Relaxed structures: P4mm BaTiO3(100) on P42/nmc HfO2(001)

4 cells of BaTiO3(100) on 5 of HfO2(001), with [001] along [120]; the film is strained by +0.2% and −1.3% in the plane and +1.6% along its normal. The learned potential PET-MAD placed the film on the substrate, for up to three pairs of terminations. DFT then relaxed up to 6 Å on each side of the interface, with the rest of the substrate held and the rest of the film rigid, and the same atoms of each slab alone.

The strained slab of P4mm BaTiO3(100) alone (20 Ba, 60 O and 20 Ti atoms), relaxed in r2SCAN+rVV10:
100
Lattice="3.5642 7.1284 0 -7.1284 3.5642 0 0 0 32" pbc="T T F"
O 0.228 0.493 6.979
O -3.336 2.274 6.979
O -0.645 3.112 6.979
O 2.011 4.056 6.979
O -4.209 4.894 6.979
O -1.554 5.839 6.979
O 1.137 6.676 6.979
O -2.428 8.458 6.979
Ti 0.934 2.183 7.109
Ti -2.63 3.965 7.109
Ti 2.716 5.747 7.109
Ti -0.848 7.529 7.109
Ba -1.67 1.315 8.932
Ba -5.234 3.097 8.932
Ba 0.112 4.879 8.932
Ba -3.452 6.662 8.932
O 1.057 2.224 8.967
O -2.507 4.007 8.967
O 2.839 5.789 8.967
O -0.725 7.571 8.967
O 0.175 0.466 10.987
O -3.389 2.248 10.987
Ti 0.926 2.18 11.03
O -0.704 3.102 10.986
Ti -2.638 3.962 11.03
O 1.957 4.03 10.987
O -4.269 4.884 10.986
Ti 2.708 5.744 11.03
O -1.607 5.812 10.987
O 1.078 6.666 10.986
Ti -0.856 7.526 11.03
O -2.487 8.448 10.986
O 1.044 2.225 12.945
O -2.52 4.007 12.945
O 2.826 5.789 12.945
O -0.738 7.572 12.945
Ba -1.681 1.306 13.023
Ba -5.245 3.088 13.023
Ba 0.102 4.87 13.023
Ba -3.463 6.652 13.023
O 0.181 0.473 15
O -3.383 2.255 15
O -0.709 3.11 15.001
O 1.963 4.037 15
O -4.274 4.892 15.001
O -1.601 5.819 15
O 1.073 6.674 15.001
O -2.492 8.456 15.001
Ti 0.931 2.171 15.092
Ti -2.633 3.953 15.092
Ti 2.713 5.735 15.092
Ti -0.851 7.518 15.092
O 1.044 2.225 16.985
O -2.52 4.007 16.985
O 2.826 5.789 16.985
O -0.738 7.572 16.985
Ba -1.681 1.306 17.062
Ba -5.245 3.088 17.062
Ba 0.102 4.87 17.062
Ba -3.463 6.652 17.062
O 0.181 0.473 19.039
O -3.383 2.255 19.039
O -0.709 3.11 19.04
O 1.963 4.037 19.039
O -4.274 4.892 19.04
O -1.601 5.819 19.039
O 1.073 6.674 19.04
O -2.492 8.456 19.04
Ti 0.931 2.171 19.131
Ti -2.633 3.953 19.131
Ti 2.713 5.735 19.131
Ti -0.851 7.518 19.131
O 1.032 2.219 21.041
O -2.532 4.001 21.041
O 2.814 5.783 21.041
O -0.75 7.566 21.041
Ba -1.677 1.31 21.053
Ba -5.242 3.092 21.053
Ba 0.105 4.874 21.053
Ba -3.46 6.656 21.053
O 0.136 0.443 23.101
O -3.428 2.225 23.101
Ti 0.995 2.192 23.141
O -0.755 3.1 23.102
Ti -2.569 3.974 23.141
O 1.919 4.007 23.101
O -4.319 4.883 23.102
O -1.646 5.789 23.101
Ti 2.777 5.756 23.141
O 1.028 6.665 23.102
Ti -0.787 7.538 23.141
O -2.537 8.447 23.102
Ba -1.664 1.315 24.981
O 1.025 2.215 25.018
Ba -5.229 3.097 24.981
O -2.539 3.997 25.018
Ba 0.118 4.879 24.981
O 2.808 5.779 25.018
Ba -3.447 6.661 24.981
O -0.757 7.561 25.018

The interface (20 Ba, 35 Hf, 130 O and 20 Ti atoms), relaxed in r2SCAN+rVV10:
205
Lattice="3.5642 7.1284 0 -7.1284 3.5642 0 0 0 51.84" pbc="T T F"
O -5.373 3.572 6.731
O -1.809 3.572 6.731
O 1.755 3.572 6.731
O -1.809 7.136 6.731
O 1.755 7.136 6.731
Hf -1.805 1.789 7.675
Hf -5.369 5.354 7.675
Hf -1.805 5.354 7.675
Hf 1.76 5.354 7.675
Hf -1.805 8.918 7.675
O -0.022 1.791 8.608
O -3.586 5.355 8.608
O -0.022 5.355 8.608
O -3.586 8.92 8.608
O -0.022 8.92 8.608
O -5.367 3.571 9.34
O -1.803 3.571 9.34
O 1.761 3.571 9.34
O -1.803 7.135 9.34
O 1.761 7.135 9.34
Hf -3.588 3.565 10.313
Hf -0.024 3.565 10.313
Hf -3.588 7.129 10.313
Hf -0.024 7.129 10.313
Hf 3.541 7.129 10.313
O -0.004 1.783 11.311
O -3.569 5.347 11.311
O -0.004 5.347 11.311
O -3.569 8.911 11.311
O -0.004 8.911 11.311
O -5.345 3.564 11.909
O -1.78 3.564 11.909
O -5.345 7.129 11.909
O -1.78 7.129 11.909
O 1.784 7.129 11.909
Hf -1.782 1.782 12.923
Hf -5.346 5.346 12.923
Hf -1.782 5.346 12.923
Hf 1.782 5.346 12.923
Hf -1.782 8.911 12.923
O -3.564 1.782 13.961
O 0 1.782 13.961
O -3.564 5.346 13.961
O 0 5.346 13.961
O -3.564 8.911 13.961
O -5.346 3.564 14.461
O -1.782 3.564 14.461
O 1.782 3.564 14.461
O -1.782 7.128 14.461
O 1.782 7.128 14.461
Hf 0 0 15.499
Hf -3.564 3.564 15.499
Hf 0 3.564 15.499
Hf -3.564 7.128 15.499
Hf 0 7.128 15.499
O -3.564 1.782 16.537
O 0 1.782 16.537
O -3.564 5.346 16.537
O 0 5.346 16.537
O -3.564 8.911 16.537
O -5.346 3.564 17.037
O -1.782 3.564 17.037
O 1.782 3.564 17.037
O -1.782 7.128 17.037
O 1.782 7.128 17.037
Hf -1.782 1.782 18.075
Hf -5.346 5.346 18.075
Hf -1.782 5.346 18.075
Hf 1.782 5.346 18.075
Hf -1.782 8.911 18.075
O -0.002 1.785 19.09
O -3.566 5.344 19.083
O 0.001 5.338 19.085
O -3.566 8.898 19.09
O -0.002 8.905 19.088
O -5.339 3.556 19.679
O -1.771 3.56 19.678
O -5.334 7.127 19.689
O -1.771 7.125 19.675
O 1.796 7.126 19.68
Hf 0.002 0.008 20.683
Hf -3.563 3.547 20.681
Hf 0.001 3.557 20.679
Hf -3.557 7.147 20.684
Hf 0.002 7.15 20.677
O -3.403 1.781 21.638
O 0.178 1.778 21.643
O -3.43 5.344 21.638
O 0.12 5.355 21.646
O -3.416 8.929 21.65
O -5.163 3.543 22.402
O -1.628 3.534 22.378
O -5.19 7.147 22.412
O 1.911 7.146 22.405
O -1.657 7.162 22.366
Hf -1.716 5.351 23.244
Hf -5.22 5.336 23.308
Hf 1.781 5.366 23.333
Hf -1.773 8.912 23.348
Hf -1.683 1.785 23.362
O 0.153 1.72 24.241
O -3.497 1.762 24.243
O -3.426 5.404 24.25
O 0.005 5.288 24.252
O -3.561 9.003 24.258
O -0.92 2.53 27.062
O -4.474 4.3 27.072
Ba -1.807 5.185 27.111
O 0.967 6.098 27.076
Ba -5.368 6.96 27.113
O -2.614 7.85 27.072
Ba -0.002 8.747 27.139
Ba -3.567 10.533 27.085
Ti -0.926 2.497 28.991
O -2.66 3.417 29.002
Ti -4.491 4.284 28.99
O 0.027 4.309 28.976
O -6.225 5.201 28.987
O -3.552 6.091 28.984
Ti 0.859 6.067 28.985
O -0.855 6.951 29.001
Ti -2.71 7.854 28.984
O 1.81 7.879 29.01
O -4.419 8.736 28.989
O -1.773 9.658 29.006
O -0.869 2.531 31.018
O -4.439 4.31 31.02
Ba -1.798 5.18 31.014
O 0.924 6.082 31.022
Ba -5.362 6.962 31.015
O -2.645 7.864 31.022
Ba -0.017 8.742 31.018
Ba -3.58 10.524 31.014
O -2.623 3.407 32.969
O 0.049 4.335 32.968
O -6.188 5.189 32.969
O -3.515 6.117 32.968
O -0.841 6.971 32.969
O 1.831 7.899 32.968
O -4.405 8.753 32.969
O -1.733 9.681 32.968
Ti -0.983 2.469 33.06
Ti -4.547 4.251 33.06
Ti 0.799 6.033 33.06
Ti -2.765 7.815 33.06
O -0.87 2.523 34.953
O -4.434 4.305 34.953
Ba -1.812 5.168 35.03
O 0.912 6.087 34.953
Ba -5.376 6.95 35.03
O -2.652 7.869 34.953
Ba -0.03 8.732 35.03
Ba -3.594 10.514 35.03
O -2.623 3.407 37.008
O 0.049 4.335 37.007
O -6.188 5.189 37.008
O -3.515 6.117 37.007
O -0.841 6.971 37.008
O 1.831 7.899 37.007
O -4.405 8.753 37.008
O -1.733 9.681 37.007
Ti -0.983 2.469 37.1
Ti -4.547 4.251 37.1
Ti 0.799 6.033 37.1
Ti -2.765 7.815 37.1
O -0.87 2.523 38.992
O -4.434 4.305 38.992
O 0.912 6.087 38.992
O -2.652 7.869 38.992
Ba -1.812 5.168 39.07
Ba -5.376 6.95 39.07
Ba -0.03 8.732 39.07
Ba -3.594 10.514 39.07
Ti -0.981 2.47 41.045
O -2.621 3.4 41.022
Ti -4.545 4.252 41.045
O 0.042 4.336 41.021
O -6.185 5.182 41.022
Ti 0.801 6.034 41.045
O -3.523 6.118 41.021
O -0.839 6.964 41.022
Ti -2.763 7.816 41.045
O 1.824 7.9 41.021
O -4.403 8.746 41.022
O -1.74 9.682 41.021
O -0.866 2.519 43.011
O -4.43 4.302 43.011
O 0.916 6.084 43.011
O -2.648 7.866 43.011
Ba -1.813 5.172 43.1
Ba -5.377 6.954 43.1
Ba -0.031 8.736 43.1
Ba -3.595 10.518 43.1
Ti -1.01 2.471 44.917
Ti -4.574 4.253 44.917
Ti 0.772 6.035 44.917
Ti -2.792 7.817 44.917
O -2.564 3.403 45.028
O 0.088 4.36 45.026
O -6.128 5.185 45.028
O -3.476 6.142 45.026
O -0.782 6.967 45.028
O 1.87 7.924 45.026
O -4.346 8.749 45.028
O -1.694 9.706 45.026

The strained slab of P4mm BaTiO3(100) alone (20 Ba, 60 O and 20 Ti atoms), relaxed in r2SCAN+rVV10:
100
Lattice="3.5642 7.1284 0 -7.1284 3.5642 0 0 0 32" pbc="T T F"
O -0.888 2.514 7.027
O -4.452 4.296 7.027
O 0.895 6.078 7.027
O -2.669 7.86 7.027
Ba -1.755 5.189 7.064
Ba -5.319 6.971 7.064
Ba 0.027 8.753 7.064
Ba -3.537 10.536 7.064
Ti -0.852 2.516 8.937
O -2.678 3.407 8.945
Ti -4.415 4.299 8.937
O 0.001 4.29 8.945
O -6.242 5.19 8.945
O -3.563 6.072 8.946
Ti 0.93 6.081 8.937
O -0.896 6.972 8.945
Ti -2.634 7.863 8.937
O 1.784 7.854 8.946
O -4.46 8.753 8.945
O -1.781 9.636 8.945
O -0.872 2.52 10.976
O -4.437 4.302 10.976
Ba -1.782 5.179 10.967
O 0.91 6.084 10.976
Ba -5.347 6.962 10.967
O -2.655 7.866 10.976
Ba 0 8.744 10.967
Ba -3.564 10.526 10.967
O -2.622 3.405 12.921
O 0.051 4.332 12.92
O -6.186 5.187 12.921
O -3.513 6.115 12.92
O -0.839 6.969 12.921
O 1.833 7.897 12.92
O -4.404 8.751 12.921
O -1.731 9.679 12.92
Ti -0.981 2.466 13.012
Ti -4.546 4.249 13.012
Ti 0.801 6.031 13.012
Ti -2.764 7.813 13.012
O -0.868 2.521 14.905
O -4.433 4.303 14.905
O 0.914 6.085 14.905
O -2.651 7.867 14.905
Ba -1.811 5.165 14.982
Ba -5.375 6.947 14.982
Ba -0.028 8.73 14.982
Ba -3.593 10.512 14.982
O -2.622 3.405 16.96
O 0.051 4.332 16.96
O -6.186 5.187 16.96
O -3.513 6.115 16.96
O -0.839 6.969 16.96
O 1.833 7.897 16.96
O -4.404 8.751 16.96
O -1.731 9.679 16.96
Ti -0.981 2.466 17.052
Ti -4.546 4.249 17.052
Ti 0.801 6.031 17.052
Ti -2.764 7.813 17.052
O -0.868 2.521 18.945
O -4.433 4.303 18.945
O 0.914 6.085 18.945
O -2.651 7.867 18.945
Ba -1.811 5.165 19.022
Ba -5.375 6.947 19.022
Ba -0.028 8.73 19.022
Ba -3.593 10.512 19.022
Ti -0.979 2.468 20.997
O -2.619 3.397 20.974
Ti -4.543 4.25 20.997
O 0.043 4.334 20.973
O -6.184 5.179 20.974
Ti 0.803 6.032 20.997
O -3.521 6.116 20.973
O -0.837 6.962 20.974
Ti -2.761 7.814 20.997
O 1.825 7.898 20.973
O -4.401 8.744 20.974
O -1.739 9.68 20.973
O -0.864 2.517 22.963
O -4.428 4.299 22.963
O 0.918 6.082 22.963
O -2.646 7.864 22.963
Ba -1.811 5.17 23.052
Ba -5.375 6.952 23.052
Ba -0.029 8.734 23.052
Ba -3.593 10.516 23.052
Ti -1.008 2.469 24.869
Ti -4.572 4.251 24.869
Ti 0.774 6.033 24.869
Ti -2.79 7.815 24.869
O -2.562 3.4 24.98
O 0.09 4.358 24.978
O -6.126 5.183 24.98
O -3.475 6.14 24.978
O -0.78 6.965 24.98
O 1.872 7.922 24.978
O -4.344 8.747 24.98
O -1.692 9.704 24.978
